Relaxed surfaces of Al4MgAs4Te (Cmc21)

Miller indices refer to the conventional cell with roughly a = 4.1 Å, b = 36.3 Å, c = 6.6 Å. A slab's termination, or an adsorbate's site, needn't be the most stable one. Unless it was free, the lattice is the bulk crystal's, which may come from another functional.

A (010) slab (8 Al, 8 As, 2 Mg and 2 Te atoms), relaxed in r2SCAN+rVV10 with the first 10 atoms held:
20
Lattice="4.0544 0 0 0 6.6505 0 0 0 30.0274" pbc="T T F"
As 2.027 4.143 11.415
Al 2.027 6.567 11.525
As 0 0.858 12.55
Al 0 3.345 12.553
As 0 4.168 14.87
Al 0 6.649 14.858
As 2.027 0.846 15.98
Al 2.027 3.328 15.996
Al 2.027 0.003 18.287
As 2.027 4.171 18.303
Te 0 3.871 6.956
Mg 0 6.379 7.7
Mg 2.027 3.661 8.823
Te 2.027 0.855 9.045
As 0 0.823 19.418
Al 0 3.306 19.407
Al 0 0.078 21.788
As 0 4.18 21.753
Al 2.027 2.937 22.319
As 2.027 0.702 23.041

A (110) slab (24 Al, 24 As, 6 Mg and 6 Te atoms), relaxed in r2SCAN+rVV10:
60
Lattice="6.6505 0 0 0 18.2383 0 0 0 25.9029" pbc="T T F"
As 0.84 2.588 7.062
As 4.202 5.059 7.341
Te 0.622 10.389 7.384
Al 3.085 2.992 7.787
Al 6.465 4.531 7.999
As 4.152 13.028 8.137
Mg 3.226 10.683 8.167
As 0.824 17.2 8.617
Al 6.335 12.429 8.717
Al 0.163 1.282 9.042
As 4.272 1.339 9.127
Al 3.047 17.5 9.363
Al 3.325 5.829 9.482
Mg 0.189 8.537 9.461
As 0.88 6.014 9.596
Te 4.056 8.43 9.583
As 0.927 13.639 10.429
Al 3.435 13.619 10.374
Al 0.091 15.994 10.6
As 4.245 15.931 10.747
As 0.906 2.311 11.188
Al 3.396 2.319 11.262
Al 0.089 4.633 11.501
As 4.245 4.642 11.453
Te 0.772 9.851 11.891
Mg 3.562 9.767 11.999
As 4.209 12.254 12.278
Al 6.639 12.375 12.323
As 0.91 16.845 12.783
Al 3.399 16.865 12.87
Al 0.074 0.923 13.033
As 4.235 0.943 13.12
Al 3.313 5.412 13.58
As 0.883 5.533 13.625
Mg 0.237 8.021 13.904
Te 4.097 7.937 14.012
As 0.92 13.145 14.45
Al 3.414 13.155 14.402
Al 0.071 15.469 14.641
As 4.231 15.476 14.715
As 0.92 1.856 15.156
Al 3.416 1.794 15.303
As 4.252 4.149 15.474
Al 0.109 4.169 15.529
Te 0.731 9.358 16.32
As 4.205 11.773 16.307
Mg 3.514 9.251 16.442
Al 0 11.959 16.421
Al 6.372 0.287 16.54
As 0.947 16.448 16.776
Al 3.488 16.506 16.861
Al 3.01 5.359 17.186
As 4.149 0.588 17.286
Mg 6.551 7.104 17.736
As 0.827 4.76 17.766
Al 3.14 13.257 17.904
Al 6.41 14.796 18.116
Te 3.947 7.399 18.519
As 0.877 12.728 18.562
As 4.165 15.2 18.841

A (150) slab (24 Al, 24 As, 6 Mg and 6 Te atoms), relaxed in r2SCAN+rVV10:
60
Lattice="6.6505 0 0 0 20.7669 0 0 0 22.9926" pbc="T T F"
Te 0.543 14.781 6.869
As 0.75 9.904 7.106
As 0.83 18.816 7.221
As 0.807 2.022 7.251
As 0.791 5.981 7.251
Mg 3.125 14.739 7.576
Al 2.916 9.866 7.875
Al 3.023 2.032 8.04
Al 3.01 6 8.025
Al 3.046 18.793 8.027
Mg 0.306 12.247 8.102
Te 4.13 12.194 8.115
Al 0.176 0.025 8.52
Al 0.178 7.992 8.517
Al 0.073 16.875 8.485
As 4.286 0.035 8.596
Al 0.176 4 8.551
As 4.277 8.001 8.636
As 4.25 16.784 8.601
As 4.279 4.025 8.657
Te 0.804 12.608 10.85
As 0.936 16.723 10.817
Al 3.423 -0.002 10.947
As 0.924 3.996 10.921
Al 3.327 7.914 10.937
As 0.894 8.011 10.901
Mg 3.599 12.558 10.877
Al 3.428 16.734 10.933
As 0.934 20.753 10.887
Al 3.409 4.016 11.009
Al 0.098 1.981 12.045
Al 0.084 18.73 11.984
As 4.259 1.993 12.106
Al 0.103 6.012 12.06
Te 4.13 10.137 12.143
Mg 0.274 10.188 12.115
As 4.219 14.735 12.092
Al 0.002 14.832 12.056
As 4.249 18.75 12.072
As 4.261 6.022 12.175
As 0.954 18.721 14.336
As 0.961 1.944 14.396
As 0.925 5.962 14.391
As 0.952 14.745 14.356
Al 3.501 18.746 14.441
Al 3.501 1.954 14.473
Al 3.398 5.871 14.507
Al 3.504 14.754 14.476
Mg 3.631 10.499 14.891
Te 0.805 10.552 14.878
Al 6.371 3.953 14.966
Al 6.335 16.746 14.968
Al 6.348 20.713 14.952
Al 6.242 12.88 15.118
Mg 6.451 8.006 15.417
As 4.116 16.765 15.742
As 4.132 20.724 15.741
As 4.155 3.929 15.772
As 4.075 12.842 15.887
Te 3.868 7.965 16.123
